Relaxed structures from a DFT study of the recoil ejection of Br from the surface of Si(100)-(2×1), with one H on each dimer atom, then modified (H replaced by Br: 0.8 per nm²)

They can include metastable forms, forms that only their symmetry keeps from distorting, and reference structures, such as a clean host or a free molecule. Many lattices were held, and may come from another functional. Learned potentials proposed many of the starting structures, and made any amorphous part.

A slab (1 Br, 23 H and 56 Si atoms), relaxed in r2SCAN with the first 32 atoms held:
80
Lattice="10.8715 0 0 0 10.8715 0 0 0 25" pbc="T T F"
H 0.806 0.806 2.006
H 6.239 0.804 2
H 1.912 1.912 2.006
H 7.35 1.914 2
H 3.524 3.524 2.006
H 8.957 3.522 2
H 4.63 4.63 2.006
H 10.068 4.632 2
H 0.804 6.239 2
H 6.242 6.242 2.006
H 7.348 7.348 2.006
H 1.914 7.35 2
H 3.522 8.957 2
H 8.959 8.959 2.006
H 4.632 10.068 2
H 10.066 10.066 2.006
Si 0 0 2.928
Si 5.436 0 2.928
Si 2.718 2.718 2.928
Si 8.154 2.718 2.928
Si 0 5.436 2.928
Si 5.436 5.436 2.928
Si 2.718 8.154 2.928
Si 8.154 8.154 2.928
Si 4.077 1.359 4.287
Si 9.513 1.359 4.287
Si 1.359 4.077 4.287
Si 6.795 4.077 4.287
Si 4.077 6.795 4.287
Si 9.513 6.795 4.287
Si 1.359 9.513 4.287
Si 6.795 9.513 4.287
Si 8.13 0.024 5.643
Si 5.458 2.695 5.643
Si 10.848 2.741 5.643
Si 8.177 5.414 5.642
Si 2.695 5.459 5.644
Si 0.025 8.129 5.643
Si 5.413 8.178 5.643
Si 2.74 10.849 5.642
Si 1.36 1.36 6.916
Si 4.077 4.077 6.918
Si 6.794 6.794 6.916
Si 9.514 9.512 6.913
Si 6.794 1.36 7.083
Si 9.513 4.08 7.083
Si 1.36 6.794 7.086
Si 4.075 9.513 7.083
Si 2.718 2.718 8.233
Si 5.437 5.436 8.233
Si 8.159 8.151 8.229
Si 0.003 10.866 8.229
Si 5.43 0.004 8.481
Si 8.15 2.724 8.481
Si 0.002 5.434 8.487
Si 2.721 8.153 8.487
Si 9.597 1.295 9.711
Si 3.999 1.438 9.728
Si 1.437 3.997 9.727
Si 6.716 4.156 9.729
Si 4.157 6.717 9.727
Si 9.437 6.869 9.726
Si 6.86 9.429 9.71
Si 1.285 9.59 9.727
Si 2.212 0.507 10.949
Si 0.508 2.209 10.95
Si 3.227 4.928 10.946
Si 7.648 5.943 10.949
Si 5.945 7.647 10.95
Si 10.368 8.658 10.943
Si 8.663 10.363 10.895
Si 4.93 3.224 10.951
H 2.594 0.127 12.339
H 0.119 2.588 12.338
H 5.308 2.846 12.342
H 2.847 5.308 12.337
H 8.028 5.563 12.339
H 5.567 8.036 12.337
H 10.717 8.309 12.349
Br 8.052 0.099 12.978
